Relaxed structures from a DFT study of the gas-phase reaction Ru(C2H5)Cp(CO) + Si(OH)(OSiH3)3 → RuH(OSi(OSiH3)3)(C2H5)Cp(CO); second reactant: a molecular model of a lone silanol, surface modeled: silica

They can include metastable forms and fragments. Learned potentials proposed many of the starting structures.

The reactants' complex (8 C, 20 H, 5 O, 1 Ru and 4 Si atoms, singlet), relaxed in ωB97X-D3(BJ):
38
pbc="F F F"
Ru -1.042 -0.108 -1.775
C 0.827 0.547 -2.437
H 1.464 -0.27 -2.795
H 1.395 1.276 -1.849
C -0.111 1.112 -3.434
H -0.139 2.208 -3.497
H -0.084 0.661 -4.435
H -1.306 0.956 -3.134
C -0.545 -2.228 -1.39
H 0.473 -2.567 -1.202
C -1.457 -1.757 -0.398
H -1.26 -1.702 0.671
C -2.696 -1.422 -1.055
H -3.595 -1.05 -0.566
C -2.524 -1.642 -2.442
H -3.275 -1.471 -3.213
C -1.189 -2.137 -2.66
H -0.761 -2.427 -3.619
C -1.235 1.321 -0.605
O -1.38 2.16 0.173
O 1.519 -0.366 0.574
H 0.912 -0.207 -0.172
Si 1.113 0.186 2.048
O 1.264 1.792 2.19
Si 1.625 3.163 1.375
H 2.968 3.642 1.789
H 0.613 4.199 1.694
H 1.635 2.914 -0.09
O 2.122 -0.53 3.095
Si 3.13 -1.822 2.995
H 3.595 -2.137 4.368
H 4.301 -1.507 2.138
H 2.418 -3 2.435
O -0.424 -0.201 2.41
Si -1.774 0.467 3.059
H -2.049 -0.176 4.369
H -1.618 1.929 3.243
H -2.911 0.19 2.143
